Relaxed surfaces of HgAg2TiS4 (Pmn21)

Miller indices refer to the conventional cell with roughly a = 7.8 Å, b = 7.0 Å, c = 6.7 Å. A slab's termination, or an adsorbate's site, needn't be the most stable one. Unless it was free, the lattice is the bulk crystal's, which may come from another functional.

A (010) slab (8 Ag, 4 Hg, 16 S and 4 Ti atoms), relaxed in r2SCAN+rVV10:
32
Lattice="6.7295 0 0 0 7.8334 0 0 0 26.3465" pbc="T T F"
S 5.997 2.089 7.183
S 5.997 5.744 7.183
Ag 3.781 2.083 8.155
Ag 3.781 5.751 8.155
Hg 6.701 0 8.411
Ti 6.605 3.917 8.4
S 2.133 3.917 8.533
S 2.533 0 8.782
S 5.836 3.917 10.568
S 5.557 0 10.807
Ti 3.303 0 10.921
Hg 3.323 3.917 10.904
Ag 0.024 1.96 11.887
Ag 0.024 5.873 11.887
S 2.51 1.819 12.07
S 2.51 6.015 12.07
S 5.875 2.098 14.276
S 5.875 5.735 14.276
Ag 3.389 1.956 14.459
Ag 3.389 5.877 14.459
Hg 6.687 0 15.442
Ti 6.667 3.917 15.425
S 2.192 3.917 15.54
S 2.472 0 15.779
S 5.898 3.917 17.565
S 5.498 0 17.813
Ti 3.24 0 17.946
Hg 3.336 3.917 17.936
Ag 0.417 1.834 18.191
Ag 0.417 6 18.191
S 2.632 1.828 19.164
S 2.632 6.006 19.164

A (110) slab (8 Ag, 4 Hg, 16 S and 4 Ti atoms), relaxed in r2SCAN+rVV10:
32
Lattice="6.7295 0 0 0 10.4961 0 0 0 24.1235" pbc="T T F"
S 2.484 10.159 7.231
S 5.795 7.222 7.83
Hg 0.347 9.276 7.892
Ag 3.58 8.209 8.255
S 2.694 3.046 8.53
S 5.541 0.806 8.814
Ti 3.269 0.959 8.992
Ag 0.419 2.639 9.244
S 2.186 6.71 9.803
Ti 6.645 6.685 9.903
Ag 3.427 4.514 10.407
S 5.937 4.574 10.355
Ag 6.712 0.149 10.991
S 2.507 0.267 11.086
S 5.905 8.226 11.414
Hg 3.345 8.385 11.413
Hg 6.71 3.838 12.711
S 2.541 3.997 12.71
S 5.871 1.459 13.037
Ag 3.347 1.577 13.133
Ag 0.063 7.709 13.716
S 2.572 7.649 13.768
Ti 3.281 5.538 14.22
S 5.55 5.513 14.32
Ag 3.783 9.584 14.88
Ti 6.634 0.768 15.132
S 2.177 0.921 15.31
S 6.059 9.177 15.594
Ag 0.215 4.014 15.868
Hg 3.711 2.947 16.232
S 2.43 5.001 16.293
S 5.849 2.063 16.893

A (120) slab (16 Ag, 8 Hg, 32 S and 8 Ti atoms), relaxed in r2SCAN+rVV10:
64
Lattice="6.7295 0 0 0 17.1539 0 0 0 28.4586" pbc="T T F"
S 5.74 4.136 7.419
S 2.447 7.173 7.595
Hg 0.363 6.053 7.958
Ag 3.549 5.029 8.087
S 5.978 0.857 8.97
S 2.138 3.152 9.135
Ti 6.598 3 9.236
S 5.506 7.735 9.451
Ag 3.721 1.332 9.739
Ti 3.244 7.845 9.678
S 2.673 9.975 9.881
Ag 0.393 9.353 10.386
S 6.042 14.171 10.37
Hg 6.721 16.522 10.932
S 2.573 16.708 11.082
S 5.882 4.043 11.151
Hg 3.341 4.159 11.311
Ag 6.693 6.48 11.32
Ag 3.809 14.528 11.259
S 2.48 6.531 11.449
S 5.903 10.902 11.987
Ag 3.404 10.618 12.164
Ti 6.673 13.045 12.249
S 2.206 12.945 12.334
Ti 3.331 0.476 13.022
S 5.596 0.486 12.993
Ag 0.047 2.738 13.113
S 2.549 2.622 13.205
S 5.907 7.166 13.664
Ag 3.411 7.341 13.671
Hg 6.668 9.609 14.033
S 5.858 13.951 14.177
S 2.493 9.626 14.281
Hg 3.303 13.967 14.425
Ag 0.046 16.235 14.788
S 2.542 16.41 14.794
Ag 3.412 3.684 15.345
S 5.913 3.8 15.253
Ti 6.695 5.947 15.437
S 2.231 5.937 15.465
S 5.571 10.631 16.125
Ti 3.308 10.532 16.209
Ag 0.039 12.959 16.295
S 2.538 12.674 16.472
S 5.845 17.046 17.009
Hg 6.706 2.264 17.148
Ag 3.328 17.096 17.139
Ag 0.444 9.048 17.2
S 2.517 2.38 17.308
S 5.937 6.868 17.377
Hg 3.356 7.054 17.527
S 2.677 9.405 18.089
Ag 3.757 14.223 18.072
S 6.038 13.602 18.577
Ag 0.356 5.09 18.72
Ti 6.608 15.732 18.781
S 2.141 15.841 19.007
Ti 3.233 3.423 19.223
S 5.503 3.27 19.323
S 2.613 5.565 19.488
Ag 0.184 1.394 20.372
Hg 3.727 0.369 20.5
S 5.812 16.403 20.864
S 2.375 2.286 21.04

A (230) slab (24 Ag, 12 Hg, 48 S and 12 Ti atoms), relaxed in r2SCAN+rVV10 with the first 58 atoms held:
96
Lattice="6.7295 0 0 0 27.3402 0 0 0 28.6537" pbc="T T F"
Ag 0.086 6.204 11.296
S 5.939 10.898 11.263
S 2.237 13.047 11.277
Ti 6.705 13.051 11.285
Ag 0.086 19.902 11.279
Ag 3.451 10.805 11.37
Ti 3.34 17.655 11.364
S 5.602 17.66 11.372
S 2.574 19.809 11.386
S 5.939 24.364 11.384
Ag 3.451 24.503 11.353
Hg 0.027 26.791 11.402
S 2.561 26.868 11.53
S 5.926 14.143 13.12
Hg 3.392 14.219 13.248
Ag 0.086 2.865 13.28
Ag 0.086 16.507 13.297
S 2.574 16.646 13.267
S 5.939 21.201 13.264
S 2.237 23.35 13.278
Ti 6.705 23.355 13.286
Ti 3.34 0.619 13.366
S 5.602 0.623 13.374
S 2.574 2.772 13.388
S 5.939 7.327 13.385
Ag 3.451 7.466 13.355
Hg 0.027 9.755 13.404
Ag 3.451 21.108 13.372
S 2.561 9.831 13.532
S 5.926 24.446 15.122
Hg 3.392 24.522 15.25
S 5.939 4.165 15.266
S 2.237 6.313 15.28
Ti 6.705 6.318 15.288
Ag 0.086 13.169 15.282
Ag 0.086 26.811 15.299
S 2.574 26.95 15.268
Ag 3.451 4.071 15.373
Ti 3.34 10.922 15.367
S 5.602 10.927 15.375
S 2.574 13.076 15.39
S 5.939 17.631 15.387
Ag 3.451 17.77 15.357
Hg 0.027 20.058 15.406
S 2.561 20.134 15.534
S 5.926 7.409 17.123
Hg 3.392 7.486 17.251
Ag 0.086 9.774 17.3
S 2.574 9.913 17.27
S 5.939 14.468 17.267
S 2.237 16.617 17.282
Ti 6.705 16.622 17.29
Ag 0.086 23.472 17.284
Ag 3.451 0.733 17.358
Ag 3.451 14.375 17.375
Ti 3.34 21.226 17.369
S 5.602 21.23 17.377
S 2.574 23.379 17.391
S 2.568 6.6 7.34
S 5.867 3.671 7.38
Hg 0.392 5.7 7.89
Ag 3.653 4.503 8.025
S 6.006 0.51 9.203
S 2.17 2.825 9.248
Ti 6.633 2.679 9.303
S 5.621 7.384 9.268
Ti 3.343 7.526 9.317
S 2.748 9.656 9.269
S 6.008 13.99 9.323
S 2.639 16.729 9.376
Ag 0.474 9.164 9.913
Ag 3.775 1.072 9.974
Ag 3.755 14.622 10.014
Hg 0.385 16.091 10.029
S 5.899 3.844 11.139
S 2.562 6.425 11.221
Hg 3.363 4.04 11.31
Hg 6.728 2.897 17.344
S 5.927 0.512 17.433
S 2.535 3.093 17.515
Hg 3.75 18.186 18.625
Ag 0.39 19.655 18.64
Ag 0.41 5.865 18.68
Ag 3.838 25.113 18.741
S 6.004 17.548 19.277
S 2.643 20.287 19.331
Ti 6.708 26.751 19.337
S 5.534 4.111 19.405
Ti 3.268 4.258 19.351
S 6.112 24.621 19.384
S 2.256 26.893 19.386
S 2.642 6.427 19.45
Ag 0.288 2.434 20.629
Hg 3.756 1.237 20.764
S 5.932 0.337 21.314
S 2.502 3.266 21.274
